Relaxed crystal structures

Ca3Ni7Si2 (R-3m), relaxed in r2SCAN:
{"group": "R-3m", "cell": {"a": 5.166, "c": 22.721}, "sites": [["Ca", "3a", 0, 0, 0], ["Ca", "6c", 0, 0, 0.142], ["Si", "6c", 0, 0, 0.3309], ["Ni", "3b", 0, 0, 0.5], ["Ni", "18h", 0.1621, 0.8379, 0.4095]]}

CaNi2Si (R-3m), relaxed in r2SCAN:
{"group": "R-3m", "cell": {"a": 5.21, "c": 22.444}, "sites": [["Ca", "3a", 0, 0, 0], ["Ca", "6c", 0, 0, 0.1416], ["Si", "6c", 0, 0, 0.33], ["Si", "3b", 0, 0, 0.5], ["Ni", "18h", 0.1618, 0.8382, 0.4112]]}

CaNi2Ge (R-3m), relaxed in r2SCAN:
{"group": "R-3m", "cell": {"a": 5.252, "c": 23.133}, "sites": [["Ca", "3a", 0, 0, 0], ["Ca", "6c", 0, 0, 0.1411], ["Ge", "6c", 0, 0, 0.3305], ["Ge", "3b", 0, 0, 0.5], ["Ni", "18h", 0.1635, 0.8365, 0.4126]]}

CaNi2Sn (R-3m), relaxed in r2SCAN:
{"group": "R-3m", "cell": {"a": 5.441, "c": 24.545}, "sites": [["Ca", "3a", 0, 0, 0], ["Ca", "6c", 0, 0, 0.1383], ["Sn", "6c", 0, 0, 0.3337], ["Sn", "3b", 0, 0, 0.5], ["Ni", "18h", 0.1705, 0.8295, 0.4161]]}

CaRu2Si (R-3m), relaxed in r2SCAN:
{"group": "R-3m", "cell": {"a": 5.477, "c": 23.255}, "sites": [["Ca", "3a", 0, 0, 0], ["Ca", "6c", 0, 0, 0.1405], ["Si", "6c", 0, 0, 0.3341], ["Si", "3b", 0, 0, 0.5], ["Ru", "18h", 0.1675, 0.8325, 0.4128]]}

Ca3Ni7Ge2 (R-3m), relaxed in r2SCAN:
{"group": "R-3m", "cell": {"a": 5.199, "c": 23.135}, "sites": [["Ca", "3a", 0, 0, 0], ["Ca", "6c", 0, 0, 0.1418], ["Ge", "6c", 0, 0, 0.3306], ["Ni", "3b", 0, 0, 0.5], ["Ni", "18h", 0.1616, 0.8384, 0.4125]]}
